Relaxed crystal structures

Cs2PtI6 (I4/mmm), relaxed in r2SCAN+rVV10:
{"group": "I4/mmm", "cell": {"a": 8.939, "c": 8.99}, "sites": [["Cs", "4d", 0, 0.5, 0.25], ["Pt", "2a", 0, 0, 0], ["I", "8h", 0.2097, 0.2097, 0], ["I", "4e", 0, 0, 0.334]]}

Na2PtI6 (P312), relaxed in r2SCAN+rVV10:
{"group": "P312", "cell": {"a": 7.426, "c": 6.881}, "sites": [["Pt", "1a", 0, 0, 0], ["Na", "1c", "1/3", "2/3", 0], ["Na", "1f", "2/3", "1/3", 0.5], ["I", "6l", 0.2919, -0.0047, 0.2301]]}

Na2PtI6 (P-31m), relaxed in r2SCAN+rVV10:
{"group": "P-31m", "cell": {"a": 7.5, "c": 6.938}, "sites": [["Pt", "1a", 0, 0, 0], ["Na", "2c", "1/3", "2/3", 0], ["I", "6k", 0.2893, 0, 0.2319]]}

Rb2NiCl6 (I4/mmm), relaxed in r2SCAN+rVV10:
{"group": "I4/mmm", "cell": {"a": 7.648, "c": 7.581}, "sites": [["Rb", "4d", 0, 0.5, 0.25], ["Ni", "2a", 0, 0, 0], ["Cl", "8h", 0.2021, 0.2021, 0], ["Cl", "4e", 0, 0, 0.3452]]}

Rb2NiCl6 (I4/mmm), relaxed in r2SCAN+rVV10:
{"group": "I4/mmm", "cell": {"a": 6.876, "c": 9.517}, "sites": [["Rb", "4d", 0, 0.5, 0.25], ["Ni", "2a", 0, 0, 0], ["Cl", "8h", 0.2404, 0.2404, 0], ["Cl", "4e", 0, 0, 0.2308]]}

Rb2NiBr6 (I4/mmm), relaxed in r2SCAN+rVV10:
{"group": "I4/mmm", "cell": {"a": 8.042, "c": 8.129}, "sites": [["Rb", "4d", 0, 0.5, 0.25], ["Ni", "2a", 0, 0, 0], ["Br", "8h", 0.2055, 0.2055, 0], ["Br", "4e", 0, 0, 0.3404]]}

K2PtI6 (I4/m), relaxed in r2SCAN+rVV10:
{"group": "I4/m", "cell": {"a": 7.511, "c": 11.797}, "sites": [["K", "4d", 0, 0.5, 0.25], ["Pt", "2a", 0, 0, 0], ["I", "8h", 0.3008, 0.1959, 0], ["I", "4e", 0, 0, 0.228]]}
